Relaxed point defects in RuO4 (P-43n)

Each is one defect in a periodic cell, named by the atoms that it adds and removes. Nearby atoms may have rearranged, and its site needn't be the most stable one. Unless it was free, the lattice is the bulk crystal's, which may come from another functional.

C in place of one O atom (CO63Ru16, charge -2), loosely relaxed in r2SCAN+rVV10:
80
Lattice="8.3081 8.3081 0 8.3081 0 -8.3081 0 8.3081 -8.3081" pbc="T T T"
O 11.247 11.404 -15.679
O 13.518 13.405 -15.649
O 15.598 15.524 -15.528
O 7.328 9.36 -13.457
O 9.277 11.292 -13.528
O 13.446 15.636 -13.536
O 9.377 7.16 -13.381
O 11.629 9.498 -13.449
O 13.469 11.579 -13.385
O 11.473 13.474 -13.417
O 15.702 13.533 -13.401
Ru 8.309 10.355 -12.51
Ru 8.343 6.223 -12.428
Ru 12.464 12.533 -12.423
O 9.188 13.501 -11.61
O 7.345 7.215 -11.496
O 9.301 9.412 -11.521
O 7.339 11.347 -11.549
O 11.51 11.531 -11.457
O 9.293 5.275 -11.406
O 13.492 9.318 -11.362
O 15.655 11.352 -11.442
O 13.414 13.519 -11.433
O 11.556 7.353 -11.341
O 5.136 9.241 -11.281
O 11.444 15.636 -11.287
Ru 12.53 8.34 -10.379
Ru 4.052 8.369 -10.323
O 9.024 15.285 -9.551
O 3.001 9.432 -9.53
O 9.4 3.273 -9.399
O 13.523 7.379 -9.407
O 11.55 9.313 -9.405
O 7.069 13.407 -9.378
O 7.17 5.149 -9.293
O 9.314 7.356 -9.295
O 7.341 9.277 -9.33
O 13.604 11.431 -9.264
O 9.377 11.531 -9.306
O 11.355 13.444 -9.28
O 11.409 5.136 -9.241
O 4.9 7.478 -9.157
O 5.231 11.397 -9.242
O 7.786 1.186 -8.925
Ru 6.224 4.158 -8.307
Ru 10.362 4.162 -8.342
Ru 8.311 8.318 -8.335
Ru 6.187 12.44 -8.321
Ru 10.38 12.46 -8.316
Ru 8.394 16.298 -8.31
O 5.2 5.123 -7.373
O 9.389 5.139 -7.368
O 7.327 7.332 -7.384
O 11.344 11.446 -7.372
O 7.24 11.546 -7.352
O 7.213 3.248 -7.293
C 1.588 8.272 -7.345
O 9.259 9.298 -7.339
O 9.453 13.431 -7.29
O 11.528 7.334 -7.209
O 2.755 7.919 -7.158
O 13.466 9.294 -7.152
O 5.296 9.505 -7.168
Ru 12.484 8.302 -6.212
Ru 4.308 8.531 -6.19
O 7.293 5.258 -5.292
O 5.052 7.27 -5.327
O 3.187 5.113 -5.175
O 9.25 7.198 -5.194
O 11.486 9.262 -5.246
O 5.123 3.148 -5.149
O 7.292 9.445 -5.119
O 9.293 11.333 -5.096
Ru 8.247 6.203 -4.27
Ru 4.153 4.142 -4.188
Ru 8.294 10.375 -4.13
O 7.243 7.145 -3.299
O 3.164 3.193 -3.201
O 5.132 5.12 -3.222
O 9.247 9.362 -3.181

C in place of one O atom (CO63Ru16, atomic moments summing to 1.8 μB), loosely relaxed in r2SCAN+rVV10:
80
Lattice="8.3081 8.3081 0 8.3081 0 -8.3081 0 8.3081 -8.3081" pbc="T T T"
O 9.457 9.254 -15.988
O 15.757 15.675 -15.864
O 11.338 11.47 -15.702
O 13.595 13.486 -15.656
O 7.635 9.734 -14.117
O 11.396 9.295 -13.575
O 13.637 15.825 -13.625
O 8.627 7.823 -13.465
O 11.446 13.406 -13.5
O 13.413 11.486 -13.436
O 15.453 13.661 -13.322
C 7.978 8.994 -13.24
Ru 12.412 12.459 -12.494
Ru 8.181 6.297 -12.412
O 9.445 5.696 -11.5
O 7.234 11.047 -11.491
O 11.435 11.487 -11.529
O 9.255 13.419 -11.476
O 13.349 13.463 -11.517
O 11.656 15.706 -11.464
O 13.476 9.363 -11.351
O 15.731 11.413 -11.435
O 11.536 7.415 -11.329
O 7.24 7.46 -11.336
O 5.426 9.242 -11.217
Ru 7.7 9.42 -11.242
O 9.398 9.361 -11.025
Ru 4.248 8.313 -10.382
Ru 12.528 8.376 -10.369
O 3.224 9.354 -9.555
O 9.315 15.596 -9.571
O 15.714 9.296 -9.509
O 9.47 3.296 -9.412
O 7.123 5.308 -9.446
O 13.521 7.385 -9.436
O 11.575 9.332 -9.363
O 13.543 11.604 -9.385
O 5.025 7.298 -9.297
O 7.229 13.4 -9.29
O 11.305 13.474 -9.287
O 11.434 5.202 -9.247
O 5.286 11.469 -9.238
O 9.394 11.504 -9.162
O 7.368 9.19 -9.123
O 9.335 7.31 -9.031
Ru 10.42 4.198 -8.354
Ru 6.233 4.279 -8.449
Ru 6.249 12.472 -8.286
Ru 10.383 12.516 -8.253
Ru 8.355 8.261 -8.037
O 7.291 3.312 -7.58
O 9.436 5.133 -7.358
O 5.301 5.194 -7.383
O 13.45 9.418 -7.28
O 7.206 11.524 -7.274
O 11.394 11.573 -7.292
O 9.438 13.507 -7.268
O 3.151 7.329 -7.181
O 11.585 7.39 -7.15
O 5.062 9.315 -7.188
O 7.354 7.276 -7.108
O 9.328 9.285 -7.119
Ru 12.564 8.424 -6.253
Ru 4.096 8.335 -6.215
O 5.158 3.222 -5.17
O 7.426 5.126 -5.212
O 5.087 7.393 -5.233
O 11.602 9.368 -5.243
O 3.246 5.197 -5.111
O 9.369 7.075 -5.09
O 7.318 9.503 -5.105
O 9.274 11.448 -5.146
Ru 4.216 4.191 -4.169
Ru 8.339 6.094 -4.183
Ru 8.342 10.449 -4.159
O 7.314 7.07 -3.269
O 9.358 9.452 -3.258
O 3.242 3.214 -3.198
O 5.212 5.131 -3.189
Ru 8.402 8.304 -0.272

C in place of one O atom (CO63Ru16, charge +2), loosely relaxed in r2SCAN+rVV10:
80
Lattice="8.3081 8.3081 0 8.3081 0 -8.3081 0 8.3081 -8.3081" pbc="T T T"
O 15.698 15.622 -15.665
O 9.282 9.301 -15.631
O 11.362 11.461 -15.644
O 13.571 13.448 -15.644
O 9.415 6.987 -13.605
O 11.48 9.233 -13.588
O 13.505 15.662 -13.625
O 13.424 11.48 -13.459
O 15.632 13.543 -13.461
O 11.435 13.385 -13.407
O 7.111 9.399 -13.339
Ru 8.373 6.188 -12.582
Ru 12.458 12.433 -12.463
C 8.015 12.481 -12.053
O 7.432 7.377 -11.656
Ru 7.591 9.372 -11.741
O 7.654 11.382 -11.621
O 9.241 5.245 -11.513
O 15.683 11.315 -11.52
O 11.52 11.446 -11.474
O 8.941 13.248 -11.487
O 13.441 13.434 -11.524
O 11.677 15.82 -11.457
O 11.447 7.327 -11.369
O 13.429 9.248 -11.39
O 9.223 9.285 -11.382
O 5.498 9.355 -11.279
Ru 12.45 8.291 -10.412
Ru 4.338 8.381 -10.407
O 13.421 7.306 -9.453
O 7.396 9.22 -9.544
O 3.362 9.371 -9.48
O 5.165 7.312 -9.424
O 11.494 9.278 -9.436
O 11.321 13.461 -9.352
O 9.434 3.149 -9.294
O 7.207 5.143 -9.337
O 11.325 5.13 -9.265
O 9.348 7.295 -9.252
O 15.656 9.278 -9.283
O 5.279 11.497 -9.3
O 9.426 11.468 -9.287
O 13.58 11.499 -9.295
O 7.189 13.463 -9.293
O 9.339 15.7 -9.313
Ru 8.339 8.316 -8.393
Ru 10.381 4.124 -8.299
Ru 6.253 4.166 -8.34
Ru 0.033 8.322 -8.32
Ru 6.23 12.482 -8.315
Ru 10.402 12.47 -8.346
O 7.229 3.197 -7.37
O 5.308 5.153 -7.354
O 7.325 7.418 -7.408
O 9.259 9.34 -7.441
O 7.21 11.509 -7.35
O 11.404 11.519 -7.388
O 9.434 13.429 -7.355
O 9.39 5.066 -7.31
O 3.236 7.342 -7.265
O 13.445 9.295 -7.262
O 11.518 7.324 -7.23
O 5.155 9.311 -7.195
Ru 4.182 8.305 -6.256
Ru 12.5 8.309 -6.283
O 9.409 7.069 -5.282
O 5.162 7.318 -5.303
O 11.533 9.276 -5.295
O 7.4 9.408 -5.201
O 9.321 11.375 -5.157
O 5.101 3.173 -5.141
O 3.153 5.119 -5.128
O 7.436 4.853 -4.73
Ru 4.129 4.141 -4.166
Ru 8.32 6.504 -4.168
Ru 8.356 10.376 -4.204
O 9.337 9.38 -3.259
O 3.173 3.156 -3.188
O 5.111 5.105 -3.191
O 7.286 7.344 -3.184

C in place of one O atom (CO63Ru16, charge +4, atomic moments summing to 1.8 μB), loosely relaxed in r2SCAN+rVV10:
80
Lattice="8.3081 8.3081 0 8.3081 0 -8.3081 0 8.3081 -8.3081" pbc="T T T"
O 11.333 11.441 -15.875
O 9.203 9.447 -15.596
O 15.58 15.795 -15.62
O 13.537 13.296 -15.382
O 9.288 7.288 -13.564
O 11.819 9.758 -13.65
O 13.994 11.278 -13.602
O 11.65 12.496 -13.487
O 13.403 15.662 -13.522
O 6.991 9.562 -13.309
O 15.568 13.778 -13.291
Ru 12.702 11.561 -12.583
Ru 8.331 6.461 -12.475
O 9.33 12.211 -12.143
C 9.805 11.016 -11.751
O 9.079 9.99 -11.689
Ru 7.09 9.746 -11.628
O 9.298 5.53 -11.48
O 7.465 7.627 -11.503
O 13.321 9.867 -11.458
O 11.038 10.948 -11.466
O 15.779 11.316 -11.519
O 11.415 7.802 -11.448
O 5.162 9.306 -11.353
O 13.291 12.584 -11.408
O 11.436 15.671 -11.395
O 6.866 11.415 -11.339
Ru 12.477 8.666 -10.483
Ru 4.104 8.284 -10.4
O 13.613 7.621 -9.858
O 7.386 9.34 -9.571
O 9.363 3.372 -9.453
O 5.03 7.265 -9.453
O 7.056 5.178 -9.431
O 3.158 9.258 -9.429
O 11.368 5.247 -9.336
O 9.413 7.447 -9.33
O 15.622 9.396 -9.295
O 9.336 11.705 -9.301
O 11.618 9.362 -9.233
O 5.237 11.541 -9.211
O 13.449 11.525 -9.158
O 11.298 13.619 -9.22
O 9.267 15.77 -9.2
O 7.042 13.618 -9.113
Ru 8.348 8.395 -8.458
Ru 10.384 4.227 -8.43
Ru 8.265 0.144 -8.271
Ru 6.177 4.257 -8.325
Ru 10.318 12.63 -8.271
Ru 6.195 12.489 -8.198
O 7.366 7.41 -7.527
O 9.219 9.401 -7.451
O 7.218 3.357 -7.356
O 5.298 9.245 -7.393
O 7.285 11.489 -7.391
O 9.465 5.151 -7.35
O 5.278 5.297 -7.349
O 11.58 7.315 -7.282
O 11.269 11.608 -7.339
O 9.363 13.575 -7.263
O 3.134 7.593 -7.06
O 13.449 9.337 -7.129
Ru 4.282 8.517 -6.277
Ru 12.46 8.308 -6.241
O 7.185 5.146 -5.362
O 5.194 7.542 -5.267
O 11.395 9.226 -5.313
O 5.023 3.332 -5.198
O 3.069 5.274 -5.157
O 9.362 11.288 -5.186
O 9.491 6.509 -5.005
O 7.536 9.224 -5.02
Ru 8.428 5.441 -4.3
Ru 4.074 4.313 -4.206
Ru 8.474 10.323 -4.136
O 5.076 5.312 -3.285
O 3.156 3.342 -3.183
O 9.5 9.461 -3.121
O 7.783 6.191 -2.968

C in place of one O atom (CO63Ru16, charge -1, atomic moments summing to 0.9 μB), loosely relaxed in r2SCAN+rVV10:
80
Lattice="8.3081 8.3081 0 8.3081 0 -8.3081 0 8.3081 -8.3081" pbc="T T T"
O 11.249 11.439 -15.689
O 13.521 13.367 -15.64
O 15.651 15.465 -15.52
O 7.382 9.372 -13.479
O 11.487 9.43 -13.484
O 9.278 11.354 -13.481
O 13.442 15.647 -13.526
O 13.475 11.544 -13.378
O 11.494 13.453 -13.428
O 15.695 13.54 -13.374
O 9.34 7.195 -13.333
Ru 8.309 10.384 -12.503
Ru 8.319 6.235 -12.392
Ru 12.468 12.505 -12.43
O 7.289 11.345 -11.566
O 9.176 13.519 -11.642
O 7.305 7.217 -11.47
O 9.287 9.462 -11.487
O 11.497 11.527 -11.461
O 9.276 5.289 -11.378
O 15.656 11.362 -11.441
O 13.415 13.496 -11.447
O 11.561 7.347 -11.308
O 5.06 9.306 -11.336
O 13.484 9.326 -11.339
O 11.455 15.628 -11.331
Ru 4.073 8.345 -10.364
Ru 12.532 8.341 -10.357
O 8.931 15.325 -9.7
O 3.026 9.311 -9.453
O 9.394 3.339 -9.389
O 13.544 7.395 -9.391
O 11.541 9.305 -9.39
O 9.385 11.518 -9.356
O 7.054 13.381 -9.375
O 7.161 5.177 -9.273
O 11.442 5.154 -9.256
O 5.025 7.428 -9.316
O 9.299 7.377 -9.307
O 7.34 9.307 -9.345
O 5.211 11.38 -9.256
O 11.328 13.468 -9.274
O 13.611 11.452 -9.246
O 8.065 1.235 -8.689
Ru 8.302 8.345 -8.35
Ru 6.208 4.197 -8.287
Ru 10.38 4.21 -8.345
Ru 6.175 12.404 -8.327
Ru 10.356 12.451 -8.343
Ru 8.472 16.219 -8.299
O 5.174 5.168 -7.372
O 9.436 5.207 -7.364
O 7.316 7.364 -7.402
C 1.74 7.837 -7.382
O 9.253 9.321 -7.358
O 7.234 11.498 -7.377
O 11.323 11.452 -7.392
O 7.184 3.303 -7.252
O 9.395 13.403 -7.331
O 11.552 7.324 -7.222
O 5.253 9.486 -7.208
O 2.894 7.571 -7.126
O 13.479 9.294 -7.147
Ru 12.487 8.303 -6.217
Ru 4.364 8.548 -6.081
O 7.29 5.259 -5.322
O 11.468 9.263 -5.277
O 5.074 3.172 -5.163
O 9.24 7.22 -5.215
O 5.195 7.329 -5.211
O 3.17 5.161 -5.149
O 7.292 9.468 -5.125
O 9.289 11.362 -5.098
Ru 8.235 6.216 -4.305
Ru 4.126 4.163 -4.183
Ru 8.297 10.394 -4.136
O 7.215 7.145 -3.345
O 3.137 3.207 -3.21
O 5.121 5.103 -3.203
O 9.256 9.378 -3.197

C in place of one O atom (CO63Ru16, charge +1, atomic moments summing to 0.9 μB), loosely relaxed in r2SCAN+rVV10:
80
Lattice="8.3081 8.3081 0 8.3081 0 -8.3081 0 8.3081 -8.3081" pbc="T T T"
O 13.565 13.439 -15.652
O 15.687 15.64 -15.677
O 9.295 9.301 -15.647
O 11.364 11.456 -15.643
O 9.387 7.052 -13.571
O 11.493 9.244 -13.596
O 13.477 15.642 -13.634
O 13.43 11.479 -13.46
O 15.622 13.555 -13.509
O 11.443 13.387 -13.414
O 7.072 9.372 -13.334
Ru 8.366 6.153 -12.565
Ru 12.462 12.433 -12.466
C 8.029 12.507 -12.057
Ru 7.598 9.311 -11.745
O 7.415 7.349 -11.628
O 7.682 11.409 -11.643
O 9.292 5.264 -11.482
O 15.676 11.326 -11.52
O 11.521 11.445 -11.481
O 8.962 13.286 -11.501
O 13.441 13.426 -11.519
O 11.656 15.786 -11.458
O 11.465 7.337 -11.375
O 13.437 9.264 -11.388
O 5.464 9.332 -11.29
O 9.226 9.269 -11.34
Ru 12.457 8.3 -10.414
Ru 4.316 8.364 -10.412
O 13.428 7.313 -9.455
O 7.372 9.198 -9.518
O 3.355 9.361 -9.466
O 5.178 7.303 -9.437
O 11.498 9.283 -9.439
O 9.444 3.147 -9.299
O 7.216 5.122 -9.318
O 11.342 5.125 -9.258
O 9.34 7.295 -9.268
O 15.666 9.292 -9.293
O 5.286 11.496 -9.307
O 9.426 11.476 -9.283
O 13.583 11.486 -9.286
O 7.19 13.468 -9.295
O 11.328 13.46 -9.349
O 9.33 15.689 -9.319
Ru 8.328 8.298 -8.381
Ru 10.388 4.122 -8.302
Ru 6.254 4.153 -8.326
Ru 6.234 12.481 -8.321
Ru 10.403 12.475 -8.342
O 7.225 3.184 -7.35
O 7.329 7.377 -7.393
O 9.259 9.33 -7.44
O 7.213 11.507 -7.357
O 11.403 11.522 -7.38
O 9.437 13.438 -7.356
O 5.305 5.142 -7.346
O 9.396 5.062 -7.315
O 3.237 7.341 -7.264
O 13.447 9.28 -7.267
O 11.503 7.327 -7.24
O 5.162 9.305 -7.199
Ru 4.185 8.303 -6.258
Ru 12.489 8.305 -6.288
O 9.417 7.113 -5.28
O 5.164 7.319 -5.3
O 11.528 9.281 -5.305
O 7.389 9.417 -5.197
O 9.315 11.378 -5.161
O 5.105 3.181 -5.141
O 3.159 5.123 -5.131
O 7.455 4.892 -4.737
Ru 4.13 4.146 -4.165
Ru 8.329 6.535 -4.171
Ru 8.348 10.387 -4.204
O 9.329 9.392 -3.257
O 3.17 3.159 -3.194
O 5.109 5.11 -3.187
O 7.27 7.352 -3.19
Ru 0.035 0.019 -0.019

C in place of one O atom (CO63Ru16, charge +3, atomic moments summing to 0.9 μB), loosely relaxed in r2SCAN+rVV10:
80
Lattice="8.3081 8.3081 0 8.3081 0 -8.3081 0 8.3081 -8.3081" pbc="T T T"
O 11.473 11.31 -15.924
O 15.56 15.77 -15.667
O 9.229 9.382 -15.572
O 13.519 13.527 -15.63
O 11.686 9.8 -13.688
O 13.602 11.525 -13.713
O 13.343 15.664 -13.59
O 9.252 7.26 -13.457
O 11.336 12.876 -13.444
O 7.001 9.244 -13.263
O 15.537 13.736 -13.293
O 9.103 11.48 -13.014
Ru 12.418 11.755 -12.548
Ru 8.293 6.375 -12.415
C 9.659 10.768 -12.123
Ru 7.097 9.622 -11.641
O 9.065 9.731 -11.623
O 10.827 10.996 -11.603
O 13.245 10.015 -11.476
O 15.673 11.374 -11.511
O 9.593 13.589 -11.471
O 9.243 5.407 -11.435
O 7.411 7.492 -11.404
O 11.418 7.883 -11.44
O 5.085 9.305 -11.399
O 11.404 15.655 -11.429
O 12.937 12.739 -11.314
O 6.94 11.224 -11.18
Ru 12.447 8.812 -10.493
Ru 4.034 8.304 -10.43
O 13.604 7.805 -9.83
O 4.981 7.317 -9.462
O 7.297 9.242 -9.537
O 3.08 9.287 -9.474
O 9.31 3.226 -9.272
O 9.384 7.421 -9.256
O 15.66 9.447 -9.27
O 11.56 9.525 -9.268
O 5.203 11.636 -9.326
O 7.108 13.623 -9.318
O 7.199 5.181 -9.19
O 11.152 5.23 -9.16
O 9.372 11.702 -9.216
O 9.249 15.768 -9.243
O 13.485 11.617 -9.079
O 11.297 13.657 -9.12
Ru 8.307 8.384 -8.41
Ru 8.27 0.128 -8.282
Ru 10.356 4.061 -8.27
Ru 6.183 12.608 -8.349
Ru 6.202 4.283 -8.162
Ru 10.318 12.651 -8.187
O 9.16 9.457 -7.456
O 7.357 7.418 -7.422
O 11.586 7.423 -7.404
O 7.187 11.615 -7.431
O 5.266 9.302 -7.338
O 7.145 3.311 -7.164
O 5.298 5.344 -7.217
O 11.276 11.651 -7.234
O 9.331 13.594 -7.202
O 3.136 7.594 -7.061
O 13.486 9.398 -7.13
O 9.467 4.797 -6.98
Ru 12.451 8.365 -6.302
Ru 4.225 8.569 -6.247
O 11.387 9.282 -5.372
O 9.904 6.785 -5.34
O 5.117 7.639 -5.176
O 9.273 11.386 -5.17
O 5.063 3.38 -5.06
O 3.103 5.32 -5.093
O 7.728 5.305 -5.082
O 7.395 9.37 -5.095
Ru 9.379 5.278 -4.817
Ru 8.353 10.402 -4.163
Ru 4.086 4.37 -4.108
O 5.047 5.381 -3.164
O 9.368 9.485 -3.181
O 3.131 3.405 -3.106
